Relaxed surfaces of MnTi2O6 (Fddd)

Miller indices refer to the conventional cell with roughly a = 5.3 Å, b = 16.0 Å, c = 9.3 Å. A slab's termination, or an adsorbate's site, needn't be the most stable one. Unless it was free, the lattice is the bulk crystal's, which may come from another functional.

A (131) slab with H2O added as an adsorbate (2 H, 8 Mn, 49 O and 16 Ti atoms), relaxed in r2SCAN+U with the first 21 atoms held:
75
Lattice="5.3672 0 0 -1.3961 10.5877 0 0 0 27.5674" pbc="T T F"
O 4.019 0.498 6.121
O -0.203 4.125 6.123
O 1.237 7.584 6.194
O 1.133 1.575 6.769
O 2.521 5.09 6.806
O 3.807 8.658 6.89
Ti 1.296 3.525 6.953
Mn -1.252 10.549 7.009
Ti 2.728 7.034 7.065
Ti 2.922 0.969 7.484
O 3.174 2.86 7.519
O 0.429 9.92 7.541
Mn 4.136 4.468 7.61
O 4.528 6.331 7.58
Ti 0.145 7.978 7.622
O 4.534 0.338 8.445
O 0.409 3.852 8.47
O 1.859 7.348 8.594
O 2.422 1.129 9.582
O 3.734 4.626 9.593
O -0.219 8.133 9.614
Ti 4.027 0.49 10.382
Ti 0.024 4.018 10.446
Mn 1.378 7.542 10.429
O -0.232 2.095 10.49
O 1.023 5.67 10.511
O 2.347 9.174 10.474
O 1.768 3.345 11.086
O 3.032 6.921 11.104
O -0.93 10.433 11.067
Mn 1.423 1.472 11.153
Ti 2.752 5.004 11.167
Ti 4.103 8.563 11.178
O 3.051 0.869 11.937
O 4.447 4.371 12.009
O 0.398 7.902 11.969
O 1.031 1.609 13.043
O 2.438 5.124 13.13
O 3.675 8.705 13.113
Ti 2.751 0.986 13.89
Mn 4.066 4.524 13.906
Ti -0.035 8.023 13.892
O 3.727 2.649 13.963
O -0.341 6.145 13.982
O 1.039 9.666 14.005
O 4.453 0.329 14.595
Ti 0.1 1.983 14.603
O 0.356 3.902 14.563
O 1.726 7.409 14.607
Ti 1.464 5.505 14.683
Mn 2.683 9.036 14.689
O 1.772 1.414 15.45
O -1.08 8.403 15.447
O 3.075 4.865 15.48
O -0.243 2.174 16.591
O 0.972 5.63 16.633
O 2.247 9.199 16.552
Mn 1.408 1.506 17.398
Ti 3.978 8.629 17.401
O -0.366 10.23 17.355
O 3.694 6.652 17.542
O 2.368 3.121 17.556
Ti 2.6 5.026 17.586
Ti 4.237 2.46 18.107
Mn 0.003 6.024 18.072
O 3.021 0.907 18.213
O 0.312 7.904 18.211
Ti 1.385 9.526 18.18
O 4.392 4.401 18.324
O 0.378 1.761 18.931
O 2.973 9.041 18.92
O 1.507 5.485 18.955
H 1.231 0.306 19.876
O 0.256 10.021 20.04
H -0.504 9.429 20.144

A (131) slab with H2O added as an adsorbate (2 H, 8 Mn, 49 O and 16 Ti atoms), relaxed in r2SCAN+U with the first 21 atoms held:
75
Lattice="5.3672 0 0 -1.3961 10.5877 0 0 0 27.5674" pbc="T T F"
O 4.019 0.498 6.121
O -0.203 4.125 6.123
O 1.237 7.584 6.194
O 1.133 1.575 6.769
O 2.521 5.09 6.806
O 3.807 8.658 6.89
Ti 1.296 3.525 6.953
Mn -1.252 10.549 7.009
Ti 2.728 7.034 7.065
Ti 2.922 0.969 7.484
O 3.174 2.86 7.519
O 0.429 9.92 7.541
Mn 4.136 4.468 7.61
O 4.528 6.331 7.58
Ti 0.145 7.978 7.622
O 4.534 0.338 8.445
O 0.409 3.852 8.47
O 1.859 7.348 8.594
O 2.422 1.129 9.582
O 3.734 4.626 9.593
O -0.219 8.133 9.614
Ti 4.028 0.492 10.385
Ti 0.006 4.022 10.433
Mn 1.381 7.536 10.43
O -0.235 2.098 10.489
O 1.019 5.667 10.514
O 2.345 9.172 10.477
Mn 1.422 1.478 11.149
O 1.767 3.345 11.077
O 3.029 6.916 11.101
O -0.931 10.435 11.069
Ti 2.732 5 11.202
Ti 4.103 8.561 11.158
O 3.051 0.879 11.93
O 4.445 4.372 12.019
O 0.396 7.882 11.964
O 1.038 1.627 13.046
O 3.686 8.688 13.089
O 2.426 5.113 13.153
Ti 2.736 0.997 13.885
Mn 4.051 4.511 13.882
Ti -0.015 8.038 13.883
O 3.715 2.647 13.966
O -0.348 6.143 14.005
O 1.053 9.664 13.953
O 4.462 0.327 14.53
Ti 0.1 1.978 14.616
O 0.342 3.89 14.574
O 1.735 7.412 14.596
Mn 2.708 9.047 14.628
Ti 1.381 5.527 14.753
O -1.058 8.455 15.431
O 1.759 1.37 15.464
O 3.094 4.83 15.48
O 2.255 9.256 16.461
O 5.078 2.102 16.588
O 1.011 5.628 16.656
Mn 1.359 1.509 17.44
Ti 2.671 4.977 17.355
Ti 3.979 8.587 17.421
O 2.315 3.131 17.539
O 3.729 6.626 17.465
O -0.424 10.245 17.463
Ti 1.388 9.543 17.996
Ti 4.208 2.447 18.117
O 0.315 7.948 18.157
O 2.969 0.897 18.269
O 4.391 4.358 18.262
Mn -0.066 6.063 18.307
O 0.342 1.847 18.939
O 2.873 8.95 18.852
O 1.642 5.495 19.039
H 2.068 6.16 19.599
O -0.729 6.355 19.97
H -0.559 5.546 20.471

A (131) slab with H2O added as an adsorbate (2 H, 8 Mn, 49 O and 16 Ti atoms), relaxed in r2SCAN+U with the first 21 atoms held:
75
Lattice="5.3672 0 0 -1.3961 10.5877 0 0 0 27.5674" pbc="T T F"
O 4.019 0.498 6.121
O -0.203 4.125 6.123
O 1.237 7.584 6.194
O 1.133 1.575 6.769
O 2.521 5.09 6.806
O 3.807 8.658 6.89
Ti 1.296 3.525 6.953
Mn -1.252 10.549 7.009
Ti 2.728 7.034 7.065
Ti 2.922 0.969 7.484
O 3.174 2.86 7.519
O 0.429 9.92 7.541
Mn 4.136 4.468 7.61
O 4.528 6.331 7.58
Ti 0.145 7.978 7.622
O 4.534 0.338 8.445
O 0.409 3.852 8.47
O 1.859 7.348 8.594
O 2.422 1.129 9.582
O 3.734 4.626 9.593
O -0.219 8.133 9.614
Ti 4.026 0.495 10.387
Ti 0.01 4.022 10.444
Mn 1.381 7.534 10.427
O -0.234 2.098 10.49
O 1.02 5.667 10.511
O 2.346 9.173 10.478
O 1.766 3.346 11.078
O 3.03 6.915 11.099
O -0.929 10.436 11.071
Mn 1.423 1.479 11.152
Ti 2.743 4.999 11.188
Ti 4.101 8.564 11.157
O 3.051 0.883 11.932
O 4.44 4.373 12.019
O 0.397 7.878 11.962
O 1.039 1.632 13.051
O 2.413 5.116 13.145
O 3.687 8.687 13.087
Ti 2.735 0.994 13.892
Mn 4.04 4.518 13.912
Ti -0.008 8.01 13.873
O 1.061 9.659 13.948
O 3.715 2.645 13.983
O -0.363 6.146 14.01
O 4.464 0.326 14.54
Ti 0.101 1.979 14.622
O 0.334 3.896 14.589
O 1.736 7.407 14.601
Mn 2.709 9.047 14.619
Ti 1.427 5.501 14.733
O -1.049 8.467 15.422
O 1.757 1.356 15.468
O 3.046 4.835 15.483
O 2.266 9.253 16.47
O -0.264 2.118 16.605
O 0.941 5.64 16.675
O 3.736 6.625 17.431
Ti 4.005 8.561 17.372
Mn 1.379 1.5 17.461
O 2.346 3.11 17.547
Ti 2.59 5.015 17.54
O -0.389 10.222 17.488
Ti 1.422 9.529 18.014
Ti 4.217 2.454 18.122
Mn -0.001 6.029 18.212
O 0.323 7.928 18.173
O 3 0.879 18.287
O 4.37 4.383 18.346
O 2.909 8.878 18.863
O 0.353 1.84 18.95
O 1.589 5.5 18.984
H 3.942 7.305 19.902
O 4.459 6.487 20.037
H 3.789 5.805 20.196

A (131) slab (8 Mn, 48 O and 16 Ti atoms), relaxed in r2SCAN+U with the first 21 atoms held:
72
Lattice="5.3672 0 0 -1.3961 10.5877 0 0 0 27.5674" pbc="T T F"
O 4.019 0.498 6.121
O -0.203 4.125 6.123
O 1.237 7.584 6.194
O 1.133 1.575 6.769
O 2.521 5.09 6.806
O 3.807 8.658 6.89
Ti 1.296 3.525 6.953
Mn -1.252 10.549 7.009
Ti 2.728 7.034 7.065
Ti 2.922 0.969 7.484
O 3.174 2.86 7.519
O 0.429 9.92 7.541
Mn 4.136 4.468 7.61
O 4.528 6.331 7.58
Ti 0.145 7.978 7.622
O 4.534 0.338 8.445
O 0.409 3.852 8.47
O 1.859 7.348 8.594
O 2.422 1.129 9.582
O 3.734 4.626 9.593
O -0.219 8.133 9.614
Ti 4.023 0.491 10.389
Ti 0.015 4.016 10.432
Mn 1.38 7.542 10.433
O -0.234 2.095 10.488
O 1.023 5.669 10.515
O 2.341 9.175 10.479
O 1.767 3.343 11.08
O 3.03 6.923 11.107
O -0.931 10.434 11.064
Mn 1.42 1.474 11.153
Ti 2.737 5.002 11.186
Ti 4.109 8.561 11.161
O 3.049 0.878 11.94
O 4.455 4.362 12.008
O 0.39 7.897 11.967
O 1.023 1.606 13.052
O 2.454 5.108 13.131
O 3.684 8.716 13.105
Ti 2.72 1.003 13.896
Mn 4.068 4.506 13.865
Ti -0.04 8.047 13.902
O 3.705 2.649 13.965
O -0.342 6.146 13.972
O 1.03 9.676 13.978
O 0.359 3.884 14.536
O 4.438 0.332 14.572
Ti 0.084 1.979 14.626
O 1.736 7.42 14.55
Mn 2.688 9.047 14.645
Ti 1.391 5.533 14.694
O 1.734 1.398 15.481
O 3.138 4.836 15.473
O -1.087 8.429 15.461
O 1.037 5.654 16.541
O 2.191 9.217 16.482
O 5.026 2.159 16.598
Ti 2.636 5.001 17.305
Mn 1.297 1.54 17.448
O -0.481 10.271 17.448
Ti 3.91 8.621 17.469
O 2.225 3.17 17.577
O 3.608 6.663 17.587
Ti 1.315 9.566 18.009
Ti 4.147 2.474 18.137
Mn -0.085 6.048 18.238
O 2.904 0.924 18.263
O 4.293 4.378 18.329
O 0.223 7.995 18.275
O 0.274 1.855 18.949
O 2.819 9.041 18.884
O 1.478 5.483 19.001

A (131) slab with NH3 added as an adsorbate (3 H, 8 Mn, 1 N, 48 O and 16 Ti atoms), relaxed in r2SCAN+U with the first 21 atoms held:
76
Lattice="5.3672 0 0 -1.3961 10.5877 0 0 0 27.5674" pbc="T T F"
O 4.019 0.498 6.121
O -0.203 4.125 6.123
O 1.237 7.584 6.194
O 1.133 1.575 6.769
O 2.521 5.09 6.806
O 3.807 8.658 6.89
Ti 1.296 3.525 6.953
Mn -1.252 10.549 7.009
Ti 2.728 7.034 7.065
Ti 2.922 0.969 7.484
O 3.174 2.86 7.519
O 0.429 9.92 7.541
Mn 4.136 4.468 7.61
O 4.528 6.331 7.58
Ti 0.145 7.978 7.622
O 4.534 0.338 8.445
O 0.409 3.852 8.47
O 1.859 7.348 8.594
O 2.422 1.129 9.582
O 3.734 4.626 9.593
O -0.219 8.133 9.614
Ti 4.02 0.494 10.387
Ti 0.024 4.015 10.449
Mn 1.381 7.54 10.432
O -0.235 2.097 10.493
O 1.026 5.667 10.505
O 2.343 9.176 10.482
O 1.766 3.345 11.081
O 3.03 6.921 11.11
O -0.929 10.437 11.071
Mn 1.418 1.478 11.164
Ti 2.753 5.004 11.162
Ti 4.11 8.567 11.16
O 3.05 0.889 11.94
O 4.449 4.369 12.016
O 0.392 7.884 11.961
O 1.028 1.629 13.072
O 2.424 5.097 13.122
O 3.699 8.713 13.095
Ti 2.716 1.004 13.893
Mn 4.056 4.517 13.91
Ti -0.019 8.032 13.895
O 3.706 2.651 14.002
O -0.355 6.15 13.99
O 1.059 9.666 13.951
O 1.751 7.409 14.547
O 4.448 0.331 14.576
O 0.336 3.901 14.596
Mn 2.709 9.048 14.625
Ti 0.075 1.976 14.676
Ti 1.443 5.511 14.656
O -1.052 8.463 15.447
O 1.742 1.346 15.481
O 3.058 4.879 15.472
O 2.224 9.193 16.463
O -0.276 2.136 16.645
O 0.98 5.703 16.604
Mn 1.367 1.528 17.434
Ti 3.948 8.596 17.44
O 2.36 3.125 17.496
Ti 2.595 5.013 17.525
O 3.688 6.658 17.503
O -0.442 10.248 17.504
Mn 0.002 6.035 18.047
Ti 1.364 9.542 17.983
O 2.995 0.872 18.218
Ti 4.195 2.475 18.238
O 0.282 7.923 18.207
O 4.378 4.436 18.289
O 1.499 5.456 18.922
O 2.851 8.988 18.871
O 0.42 1.903 18.978
H 2.224 2.555 20.116
N 3.225 2.683 20.274
H 3.37 3.589 20.703
H 3.543 1.963 20.912

A (131) slab with NH3 added as an adsorbate (3 H, 8 Mn, 1 N, 48 O and 16 Ti atoms), relaxed in r2SCAN+U with the first 21 atoms held:
76
Lattice="5.3672 0 0 -1.3961 10.5877 0 0 0 27.5674" pbc="T T F"
O 4.019 0.498 6.121
O -0.203 4.125 6.123
O 1.237 7.584 6.194
O 1.133 1.575 6.769
O 2.521 5.09 6.806
O 3.807 8.658 6.89
Ti 1.296 3.525 6.953
Mn -1.252 10.549 7.009
Ti 2.728 7.034 7.065
Ti 2.922 0.969 7.484
O 3.174 2.86 7.519
O 0.429 9.92 7.541
Mn 4.136 4.468 7.61
O 4.528 6.331 7.58
Ti 0.145 7.978 7.622
O 4.534 0.338 8.445
O 0.409 3.852 8.47
O 1.859 7.348 8.594
O 2.422 1.129 9.582
O 3.734 4.626 9.593
O -0.219 8.133 9.614
Ti 4.029 0.502 10.386
Ti 0.006 4.03 10.439
Mn 1.387 7.529 10.421
O -0.232 2.098 10.489
O 1.024 5.67 10.511
O 2.349 9.173 10.476
O 1.768 3.345 11.079
O 3.032 6.919 11.099
O -0.928 10.436 11.073
Mn 1.424 1.482 11.152
Ti 2.743 4.994 11.211
Ti 4.095 8.57 11.151
O 3.053 0.882 11.934
O 4.449 4.371 12.014
O 0.405 7.882 11.961
O 1.042 1.627 13.052
O 2.433 5.118 13.147
O 3.695 8.688 13.097
Ti 0.02 7.979 13.84
Ti 2.739 1.003 13.893
Mn 4.043 4.524 13.913
O 3.717 2.645 13.981
O -0.354 6.149 14.007
O 1.07 9.659 13.96
O 4.466 0.329 14.541
Ti 0.104 1.992 14.619
O 0.352 3.89 14.577
O 1.742 7.414 14.61
Mn 2.707 9.057 14.614
Ti 1.437 5.489 14.797
O -1.04 8.449 15.43
O 1.756 1.362 15.474
O 3.083 4.829 15.483
O 2.292 9.281 16.507
O -0.275 2.131 16.608
O 0.96 5.616 16.648
Ti 4.044 8.47 17.291
Mn 1.356 1.523 17.452
O 3.671 6.637 17.46
O -0.38 10.211 17.472
O 2.313 3.108 17.551
Ti 2.501 5.026 17.587
Ti 1.351 9.577 17.983
Ti 4.199 2.482 18.129
O 0.325 7.941 18.139
O 2.983 0.882 18.303
O 4.318 4.372 18.382
Mn -0.099 6.026 18.362
O 0.329 1.835 18.946
O 2.902 8.848 18.944
O 1.531 5.481 19.04
H 3.132 8.108 19.55
N 4.474 6.54 20.054
H 3.973 5.717 20.386
H -0.101 6.647 20.687

A (131) slab with NH3 added as an adsorbate (3 H, 8 Mn, 1 N, 48 O and 16 Ti atoms), relaxed in r2SCAN+U with the first 21 atoms held:
76
Lattice="5.3672 0 0 -1.3961 10.5877 0 0 0 27.5674" pbc="T T F"
O 4.019 0.498 6.121
O -0.203 4.125 6.123
O 1.237 7.584 6.194
O 1.133 1.575 6.769
O 2.521 5.09 6.806
O 3.807 8.658 6.89
Ti 1.296 3.525 6.953
Mn -1.252 10.549 7.009
Ti 2.728 7.034 7.065
Ti 2.922 0.969 7.484
O 3.174 2.86 7.519
O 0.429 9.92 7.541
Mn 4.136 4.468 7.61
O 4.528 6.331 7.58
Ti 0.145 7.978 7.622
O 4.534 0.338 8.445
O 0.409 3.852 8.47
O 1.859 7.348 8.594
O 2.422 1.129 9.582
O 3.734 4.626 9.593
O -0.219 8.133 9.614
Ti 4.028 0.496 10.386
Ti 0.01 4.024 10.442
Mn 1.383 7.535 10.428
O -0.233 2.098 10.489
O 1.021 5.668 10.512
O 2.347 9.173 10.477
O 1.767 3.347 11.077
O 3.031 6.916 11.099
O -0.929 10.436 11.074
Mn 1.424 1.48 11.15
Ti 2.743 4.999 11.191
Ti 4.103 8.565 11.157
O 3.052 0.884 11.933
O 4.442 4.372 12.019
O 0.399 7.882 11.963
O 1.041 1.635 13.047
O 2.418 5.117 13.146
O 3.687 8.684 13.088
Ti 2.736 0.996 13.891
Mn 4.044 4.522 13.912
Ti -0.009 8.01 13.874
O 1.059 9.661 13.949
O 3.713 2.648 13.982
O -0.359 6.148 14.005
O 4.465 0.328 14.531
Ti 0.101 1.983 14.613
O 0.338 3.897 14.587
O 1.735 7.411 14.602
Mn 2.708 9.048 14.616
Ti 1.43 5.504 14.74
O -1.054 8.463 15.43
O 1.754 1.361 15.469
O 3.057 4.845 15.486
O 2.26 9.263 16.463
O -0.278 2.117 16.593
O 0.944 5.646 16.66
Ti 3.988 8.572 17.381
Mn 1.362 1.512 17.455
O 2.324 3.122 17.545
Ti 2.571 5.028 17.542
O 3.714 6.639 17.468
O -0.409 10.235 17.486
Ti 1.404 9.545 17.996
Ti 4.198 2.463 18.102
Mn -0.018 6.033 18.219
O 0.314 7.943 18.175
O 2.978 0.894 18.287
O 4.359 4.382 18.326
O 0.33 1.854 18.947
O 2.884 8.917 18.866
O 1.572 5.503 18.998
H 3.912 7.242 19.99
N -0.821 6.447 20.071
H 4.028 5.641 20.399
H -0.063 6.66 20.708

A (131) slab (8 Mn, 48 O and 16 Ti atoms), relaxed in r2SCAN+U with the first 21 atoms held:
72
Lattice="5.3672 0 0 -1.3961 10.5877 0 0 0 27.5674" pbc="T T F"
O 4.019 0.498 6.121
O -0.203 4.125 6.123
O 1.237 7.584 6.194
O 1.133 1.575 6.769
O 2.521 5.09 6.806
O 3.807 8.658 6.89
Ti 1.296 3.525 6.953
Mn -1.252 10.549 7.009
Ti 2.728 7.034 7.065
Ti 2.922 0.969 7.484
O 3.174 2.86 7.519
O 0.429 9.92 7.541
Mn 4.136 4.468 7.61
O 4.528 6.331 7.58
Ti 0.145 7.978 7.622
O 4.534 0.338 8.445
O 0.409 3.852 8.47
O 1.859 7.348 8.594
O 2.422 1.129 9.582
O 3.734 4.626 9.593
O -0.219 8.133 9.614
Ti 4.023 0.49 10.39
Ti 0.019 4.016 10.448
Mn 1.379 7.539 10.433
O -0.234 2.096 10.489
O 1.023 5.667 10.509
O 2.343 9.174 10.482
O 1.767 3.345 11.08
O 3.031 6.919 11.104
O -0.93 10.434 11.07
Mn 1.421 1.475 11.151
Ti 2.749 5.002 11.165
Ti 4.109 8.562 11.163
O 3.049 0.883 11.938
O 4.442 4.371 12.015
O 0.391 7.885 11.967
O 1.026 1.626 13.048
O 2.42 5.114 13.127
O 3.681 8.699 13.099
Ti 2.72 0.996 13.899
Mn 4.047 4.522 13.913
Ti -0.037 8.023 13.902
O 3.702 2.652 13.984
O -0.364 6.15 13.995
O 1.042 9.666 13.961
O 4.446 0.33 14.556
Ti 0.083 1.981 14.616
O 0.336 3.901 14.576
O 1.729 7.411 14.585
Mn 2.693 9.046 14.632
Ti 1.446 5.506 14.674
O 1.734 1.372 15.471
O 3.047 4.867 15.482
O -1.076 8.451 15.451
O 2.214 9.238 16.471
O 5.06 2.144 16.595
O 0.935 5.656 16.62
Ti 3.929 8.605 17.444
Mn 1.333 1.528 17.457
O 2.296 3.136 17.546
O 3.645 6.663 17.523
O -0.454 10.253 17.484
Ti 2.547 5.027 17.581
Ti 1.345 9.55 18
Ti 4.172 2.471 18.111
Mn -0.042 6.034 18.056
O 0.267 7.926 18.174
O 2.948 0.906 18.26
O 4.336 4.421 18.296
O 0.305 1.87 18.942
O 1.452 5.498 18.945
O 2.836 8.999 18.87
